Relaxed structures from a DFT study of RuAl (Pm-3m); in compression along [110]

They can include metastable forms, forms that only their symmetry keeps from distorting, and reference structures, such as a clean host or a free molecule. Many lattices were held, and may come from another functional.

The crystal (RuAl), relaxed in r2SCAN with its compressive strain held at 0.8% and its other strains free:
{"group": "Cmmm", "cell": {"a": 4.182, "b": 4.22, "c": 2.991}, "sites": [["Al", "2c", 0, 0.5, 0.5], ["Ru", "2a", 0, 0, 0]]}

The crystal (RuAl), relaxed in r2SCAN with its compressive strain held at 2% and its other strains free:
{"group": "Cmmm", "cell": {"a": 4.131, "b": 4.228, "c": 3.006}, "sites": [["Al", "2c", 0, 0.5, 0.5], ["Ru", "2a", 0, 0, 0]]}

The crystal (RuAl), relaxed in r2SCAN with its compressive strain held at 4% and its other strains free:
{"group": "Cmmm", "cell": {"a": 4.047, "b": 4.241, "c": 3.034}, "sites": [["Al", "2c", 0, 0.5, 0.5], ["Ru", "2a", 0, 0, 0]]}

The crystal (RuAl), relaxed in r2SCAN with its compressive strain held at 6% and its other strains free:
{"group": "Cmmm", "cell": {"a": 3.963, "b": 4.255, "c": 3.065}, "sites": [["Al", "2c", 0, 0.5, 0.5], ["Ru", "2a", 0, 0, 0]]}

The crystal (RuAl), relaxed in r2SCAN with its compressive strain held at 8% and its other strains free:
{"group": "Cmmm", "cell": {"a": 3.878, "b": 4.273, "c": 3.102}, "sites": [["Al", "2c", 0, 0.5, 0.5], ["Ru", "2a", 0, 0, 0]]}

The crystal (RuAl), relaxed in r2SCAN with its compressive strain held at 10% and its other strains free:
{"group": "Cmmm", "cell": {"a": 3.794, "b": 4.296, "c": 3.143}, "sites": [["Al", "2c", 0, 0.5, 0.5], ["Ru", "2a", 0, 0, 0]]}

The crystal (RuAl), relaxed in r2SCAN with its compressive strain held at 12% and its other strains free:
{"group": "Cmmm", "cell": {"a": 3.71, "b": 4.327, "c": 3.194}, "sites": [["Al", "2c", 0, 0.5, 0.5], ["Ru", "2a", 0, 0, 0]]}

The crystal (RuAl), relaxed in r2SCAN with its compressive strain held at 16% and its other strains free:
{"group": "Cmmm", "cell": {"a": 3.541, "b": 4.419, "c": 3.321}, "sites": [["Al", "2c", 0, 0.5, 0.5], ["Ru", "2a", 0, 0, 0]]}

The crystal (RuAl), relaxed in r2SCAN with its compressive strain held at 15% and its other strains free:
{"group": "Cmmm", "cell": {"a": 3.583, "b": 4.39, "c": 3.284}, "sites": [["Al", "2c", 0, 0.5, 0.5], ["Ru", "2a", 0, 0, 0]]}

The crystal (RuAl), relaxed in r2SCAN with its compressive strain held at 14% and its other strains free:
{"group": "Cmmm", "cell": {"a": 3.626, "b": 4.367, "c": 3.252}, "sites": [["Al", "2c", 0, 0.5, 0.5], ["Ru", "2a", 0, 0, 0]]}

The crystal (RuAl), relaxed in PBEsol with its compressive strain held at 0.8% and its other strains free:
{"group": "Cmmm", "cell": {"a": 4.176, "b": 4.214, "c": 2.987}, "sites": [["Al", "2c", 0, 0.5, 0.5], ["Ru", "2a", 0, 0, 0]]}

The crystal (RuAl), relaxed in PBEsol with its compressive strain held at 2% and its other strains free:
{"group": "Cmmm", "cell": {"a": 4.126, "b": 4.22, "c": 3.004}, "sites": [["Al", "2c", 0, 0.5, 0.5], ["Ru", "2a", 0, 0, 0]]}

The crystal (RuAl), relaxed in PBEsol with its compressive strain held at 4% and its other strains free:
{"group": "Cmmm", "cell": {"a": 4.042, "b": 4.232, "c": 3.034}, "sites": [["Al", "2c", 0, 0.5, 0.5], ["Ru", "2a", 0, 0, 0]]}

The crystal (RuAl), relaxed in PBEsol with its compressive strain held at 6% and its other strains free:
{"group": "Cmmm", "cell": {"a": 3.957, "b": 4.244, "c": 3.067}, "sites": [["Al", "2c", 0, 0.5, 0.5], ["Ru", "2a", 0, 0, 0]]}

The crystal (RuAl), relaxed in PBEsol with its compressive strain held at 8% and its other strains free:
{"group": "Cmmm", "cell": {"a": 3.873, "b": 4.26, "c": 3.105}, "sites": [["Al", "2c", 0, 0.5, 0.5], ["Ru", "2a", 0, 0, 0]]}

The crystal (RuAl), relaxed in PBEsol with its compressive strain held at 10% and its other strains free:
{"group": "Cmmm", "cell": {"a": 3.789, "b": 4.28, "c": 3.151}, "sites": [["Al", "2c", 0, 0.5, 0.5], ["Ru", "2a", 0, 0, 0]]}

The crystal (RuAl), relaxed in PBEsol with its compressive strain held at 12% and its other strains free:
{"group": "Cmmm", "cell": {"a": 3.705, "b": 4.304, "c": 3.205}, "sites": [["Al", "2c", 0, 0.5, 0.5], ["Ru", "2a", 0, 0, 0]]}

The crystal (RuAl), relaxed in PBEsol with its compressive strain held at 16% and its other strains free:
{"group": "Cmmm", "cell": {"a": 3.536, "b": 4.364, "c": 3.373}, "sites": [["Al", "2c", 0, 0.5, 0.5], ["Ru", "2a", 0, 0, 0]]}

The crystal (RuAl), relaxed in PBEsol with its compressive strain held at 15% and its other strains free:
{"group": "Cmmm", "cell": {"a": 3.578, "b": 4.36, "c": 3.303}, "sites": [["Al", "2c", 0, 0.5, 0.5], ["Ru", "2a", 0, 0, 0]]}

The crystal (RuAl), relaxed in PBEsol with its compressive strain held at 14% and its other strains free:
{"group": "Cmmm", "cell": {"a": 3.621, "b": 4.341, "c": 3.268}, "sites": [["Al", "2c", 0, 0.5, 0.5], ["Ru", "2a", 0, 0, 0]]}

The crystal (RuAl), relaxed in RPBE with its compressive strain held at 0.8% and its other strains free:
{"group": "Cmmm", "cell": {"a": 4.237, "b": 4.276, "c": 3.03}, "sites": [["Al", "2c", 0, 0.5, 0.5], ["Ru", "2a", 0, 0, 0]]}

The crystal (RuAl), relaxed in RPBE with its compressive strain held at 2% and its other strains free:
{"group": "Cmmm", "cell": {"a": 4.186, "b": 4.282, "c": 3.047}, "sites": [["Al", "2c", 0, 0.5, 0.5], ["Ru", "2a", 0, 0, 0]]}

The crystal (RuAl), relaxed in RPBE with its compressive strain held at 4% and its other strains free:
{"group": "Cmmm", "cell": {"a": 4.101, "b": 4.294, "c": 3.077}, "sites": [["Al", "2c", 0, 0.5, 0.5], ["Ru", "2a", 0, 0, 0]]}

The crystal (RuAl), relaxed in RPBE with its compressive strain held at 6% and its other strains free:
{"group": "Cmmm", "cell": {"a": 4.015, "b": 4.308, "c": 3.11}, "sites": [["Al", "2c", 0, 0.5, 0.5], ["Ru", "2a", 0, 0, 0]]}

The crystal (RuAl), relaxed in RPBE with its compressive strain held at 8% and its other strains free:
{"group": "Cmmm", "cell": {"a": 3.93, "b": 4.324, "c": 3.148}, "sites": [["Al", "2c", 0, 0.5, 0.5], ["Ru", "2a", 0, 0, 0]]}

The crystal (RuAl), relaxed in RPBE with its compressive strain held at 10% and its other strains free:
{"group": "Cmmm", "cell": {"a": 3.844, "b": 4.346, "c": 3.194}, "sites": [["Al", "2c", 0, 0.5, 0.5], ["Ru", "2a", 0, 0, 0]]}

The crystal (RuAl), relaxed in RPBE with its compressive strain held at 12% and its other strains free:
{"group": "Cmmm", "cell": {"a": 3.759, "b": 4.373, "c": 3.247}, "sites": [["Al", "2c", 0, 0.5, 0.5], ["Ru", "2a", 0, 0, 0]]}

The crystal (RuAl), relaxed in RPBE with its compressive strain held at 16% and its other strains free:
{"group": "Cmmm", "cell": {"a": 3.588, "b": 4.451, "c": 3.404}, "sites": [["Al", "2c", 0, 0.5, 0.5], ["Ru", "2a", 0, 0, 0]]}

The crystal (RuAl), relaxed in RPBE with its compressive strain held at 15% and its other strains free:
{"group": "Cmmm", "cell": {"a": 3.631, "b": 4.432, "c": 3.346}, "sites": [["Al", "2c", 0, 0.5, 0.5], ["Ru", "2a", 0, 0, 0]]}

The crystal (RuAl), relaxed in RPBE with its compressive strain held at 14% and its other strains free:
{"group": "Cmmm", "cell": {"a": 3.673, "b": 4.411, "c": 3.31}, "sites": [["Al", "2c", 0, 0.5, 0.5], ["Ru", "2a", 0, 0, 0]]}
